Relaxed structures from a DFT study of C on Si's site next to In on Si's site in Si (Fd-3m)

They can include metastable forms, forms that only their symmetry keeps from distorting, and reference structures, such as a clean host or a free molecule. Many lattices were held, and may come from another functional. Learned potentials proposed many of the starting structures, and made any amorphous part.

A supercell with the defect (1 C, 1 In and 62 Si atoms, charge -1), relaxed in r2SCAN:
64
Lattice="10.8884 0 0 0 0 10.8885 0 -10.8885 0" pbc="T T T"
Si 5.875 -10.361 0.533
Si 3.561 -1.796 0.522
Si 0.668 -10.201 0.69
Si 3.394 -7.474 0.688
Si 8.806 -7.516 0.679
Si 6.138 -4.775 0.699
Si 0.715 -4.722 0.669
Si 8.86 -2.059 0.708
Si 4.751 -8.876 2.01
Si 10.191 -8.844 2.047
Si 2.04 -6.105 2.041
Si 4.774 -3.32 1.963
Si 2.075 -0.668 2.006
Si 7.408 -0.684 1.968
Si 7.474 -6.139 2.054
Si 10.229 -3.391 2.054
Si 3.392 -10.202 3.413
Si 8.803 -10.214 3.374
Si 0.676 -7.482 3.407
Si 6.123 -7.513 3.379
Si 8.847 -4.765 3.401
Si 3.413 -4.723 3.369
Si 0.702 -2.027 3.381
Si 6.123 -2.041 3.404
Si 4.768 -6.138 4.746
Si 2.03 -3.391 4.743
Si 2.037 -8.846 4.781
Si 7.473 -8.837 4.751
Si 10.204 -6.122 4.768
Si 7.485 -3.402 4.766
Si 4.761 -0.679 4.772
Si 10.22 -0.68 4.752
Si 6.135 -10.188 6.116
Si 8.845 -7.492 6.127
Si 0.683 -4.765 6.125
Si 6.114 -4.768 6.122
Si 3.376 -2.06 6.112
Si 8.849 -2.032 6.123
Si 0.711 -10.218 6.169
Si 3.405 -7.517 6.165
Si 4.692 -3.439 7.446
Si 7.53 -0.605 7.44
Si 10.221 -8.839 7.498
Si 2.03 -6.139 7.498
Si 7.485 -6.123 7.488
Si 10.205 -3.403 7.487
Si 4.76 -8.917 7.56
Si 2.116 -0.687 7.565
Si 8.854 -10.187 8.836
Si 0.704 -7.514 8.848
Si 6.123 -7.491 8.849
Si 3.384 -4.774 8.833
Si 0.678 -2.042 8.849
Si 8.85 -4.769 8.859
In 5.953 -1.863 9.02
Si 3.55 -10.361 9.097
Si 2.072 -8.877 10.22
Si 7.411 -8.916 10.213
Si 4.765 -6.114 10.206
Si 10.226 -6.139 10.204
Si 2.121 -3.32 10.196
Si 10.198 -0.679 10.21
Si 7.526 -3.44 10.281
C 4.615 -0.522 10.357

A supercell with the defect (1 C, 1 In and 62 Si atoms, charge -1), relaxed in HSE06:
64
Lattice="10.8884 0 0 0 0 10.8885 0 -10.8885 0" pbc="T T T"
Si 5.873 -10.363 0.532
Si 3.563 -1.793 0.52
Si 0.667 -10.202 0.691
Si 3.393 -7.475 0.689
Si 8.806 -7.517 0.678
Si 6.138 -4.775 0.7
Si 0.715 -4.722 0.668
Si 8.86 -2.06 0.708
Si 4.751 -8.877 2.009
Si 10.191 -8.844 2.046
Si 2.04 -6.104 2.041
Si 4.775 -3.319 1.961
Si 2.076 -0.668 2.005
Si 7.407 -0.684 1.967
Si 7.474 -6.139 2.053
Si 10.229 -3.392 2.053
Si 3.391 -10.202 3.413
Si 8.803 -10.215 3.374
Si 0.676 -7.482 3.408
Si 6.122 -7.513 3.378
Si 8.847 -4.765 3.4
Si 3.414 -4.722 3.368
Si 0.703 -2.028 3.38
Si 6.123 -2.041 3.404
Si 7.473 -8.837 4.75
Si 4.767 -6.138 4.746
Si 2.03 -3.391 4.742
Si 2.037 -8.846 4.781
Si 10.204 -6.122 4.768
Si 7.485 -3.402 4.765
Si 4.761 -0.679 4.772
Si 10.22 -0.68 4.751
Si 6.135 -10.188 6.115
Si 8.845 -7.492 6.127
Si 0.683 -4.766 6.125
Si 6.113 -4.769 6.122
Si 3.376 -2.06 6.112
Si 8.85 -2.033 6.122
Si 0.711 -10.218 6.17
Si 3.406 -7.518 6.166
Si 4.694 -3.438 7.447
Si 7.53 -0.606 7.44
Si 10.222 -8.839 7.497
Si 2.03 -6.14 7.498
Si 7.485 -6.122 7.487
Si 10.206 -3.403 7.487
Si 4.761 -8.919 7.562
Si 2.117 -0.687 7.566
Si 8.855 -10.188 8.836
Si 0.704 -7.514 8.849
Si 6.122 -7.491 8.849
Si 3.384 -4.774 8.833
Si 0.678 -2.042 8.849
Si 8.85 -4.769 8.86
In 5.947 -1.857 9.026
Si 3.551 -10.363 9.099
Si 2.073 -8.877 10.221
Si 7.41 -8.918 10.212
Si 4.764 -6.114 10.206
Si 10.226 -6.138 10.204
Si 2.122 -3.319 10.196
Si 10.198 -0.679 10.21
Si 7.525 -3.438 10.28
C 4.615 -0.521 10.357

A supercell with the defect (1 C, 1 In and 62 Si atoms, charge -1), relaxed in PBEsol:
64
Lattice="10.8884 0 0 0 0 10.8885 0 -10.8885 0" pbc="T T T"
Si 5.871 -10.365 0.532
Si 3.566 -1.793 0.516
Si 0.667 -10.202 0.691
Si 3.394 -7.474 0.688
Si 8.805 -7.517 0.678
Si 6.138 -4.774 0.697
Si 0.717 -4.72 0.665
Si 8.86 -2.061 0.707
Si 4.753 -8.877 2.009
Si 10.19 -8.844 2.048
Si 2.041 -6.104 2.041
Si 4.775 -3.316 1.956
Si 2.077 -0.671 2.004
Si 7.406 -0.683 1.963
Si 7.474 -6.138 2.053
Si 10.232 -3.393 2.053
Si 3.391 -10.202 3.413
Si 8.8 -10.215 3.372
Si 0.677 -7.481 3.407
Si 6.124 -7.513 3.379
Si 8.848 -4.765 3.399
Si 3.417 -4.72 3.366
Si 0.701 -2.024 3.382
Si 6.124 -2.04 3.404
Si 4.767 -6.138 4.746
Si 2.03 -3.391 4.741
Si 2.035 -8.846 4.782
Si 7.473 -8.839 4.752
Si 10.204 -6.122 4.768
Si 7.485 -3.404 4.764
Si 4.761 -0.679 4.773
Si 10.217 -0.677 4.753
Si 6.134 -10.189 6.118
Si 8.847 -7.496 6.126
Si 0.685 -4.766 6.125
Si 6.115 -4.768 6.123
Si 3.378 -2.062 6.113
Si 8.847 -2.034 6.123
Si 0.713 -10.221 6.171
Si 3.406 -7.519 6.167
Si 7.524 -0.613 7.446
Si 10.221 -8.843 7.498
Si 2.031 -6.139 7.498
Si 7.486 -6.125 7.486
Si 4.701 -3.433 7.453
Si 10.207 -3.404 7.486
Si 4.755 -8.922 7.563
Si 2.121 -0.686 7.568
Si 8.851 -10.189 8.837
Si 0.704 -7.515 8.847
Si 6.123 -7.493 8.849
Si 3.386 -4.773 8.833
Si 0.678 -2.041 8.848
Si 8.848 -4.768 8.857
In 5.94 -1.849 9.033
Si 3.551 -10.364 9.101
Si 2.073 -8.878 10.22
Si 7.408 -8.921 10.218
Si 4.765 -6.114 10.205
Si 10.226 -6.138 10.204
Si 2.127 -3.316 10.196
Si 10.197 -0.679 10.21
Si 7.519 -3.432 10.273
C 4.615 -0.52 10.356

A supercell with the defect (1 C, 1 In and 62 Si atoms, charge -1), relaxed in RPBE:
64
Lattice="10.8884 0 0 0 0 10.8885 0 -10.8885 0" pbc="T T T"
Si 5.875 -10.358 0.537
Si 3.559 -1.797 0.524
Si 0.667 -10.201 0.691
Si 3.394 -7.474 0.688
Si 8.806 -7.516 0.677
Si 6.137 -4.775 0.699
Si 0.716 -4.721 0.666
Si 8.861 -2.059 0.709
Si 4.752 -8.873 2.012
Si 10.19 -8.844 2.048
Si 2.041 -6.104 2.041
Si 4.772 -3.319 1.96
Si 2.074 -0.671 2.007
Si 7.407 -0.681 1.966
Si 7.474 -6.139 2.053
Si 10.232 -3.393 2.054
Si 3.391 -10.201 3.413
Si 8.802 -10.215 3.374
Si 0.677 -7.481 3.407
Si 6.124 -7.512 3.38
Si 8.848 -4.765 3.398
Si 3.416 -4.722 3.368
Si 0.701 -2.026 3.382
Si 6.123 -2.04 3.403
Si 4.767 -6.139 4.746
Si 2.029 -3.392 4.742
Si 2.036 -8.846 4.782
Si 7.473 -8.838 4.751
Si 10.204 -6.122 4.768
Si 7.485 -3.403 4.763
Si 4.761 -0.679 4.772
Si 10.22 -0.678 4.752
Si 6.133 -10.188 6.116
Si 8.846 -7.494 6.127
Si 0.684 -4.766 6.125
Si 6.116 -4.771 6.12
Si 3.377 -2.06 6.112
Si 8.851 -2.034 6.12
Si 0.712 -10.22 6.17
Si 3.407 -7.517 6.166
Si 4.695 -3.442 7.443
Si 7.534 -0.606 7.436
Si 10.221 -8.841 7.498
Si 2.03 -6.14 7.498
Si 7.485 -6.125 7.487
Si 10.206 -3.404 7.486
Si 4.756 -8.92 7.562
Si 2.118 -0.685 7.566
Si 8.853 -10.188 8.837
Si 0.703 -7.514 8.848
Si 6.122 -7.492 8.849
Si 3.385 -4.774 8.833
Si 0.678 -2.041 8.849
Si 8.852 -4.771 8.858
In 5.949 -1.857 9.025
Si 3.547 -10.359 9.097
Si 2.071 -8.876 10.219
Si 7.409 -8.919 10.216
Si 4.765 -6.114 10.205
Si 10.227 -6.14 10.205
Si 2.123 -3.319 10.197
Si 10.197 -0.679 10.21
Si 7.528 -3.442 10.281
C 4.61 -0.516 10.363
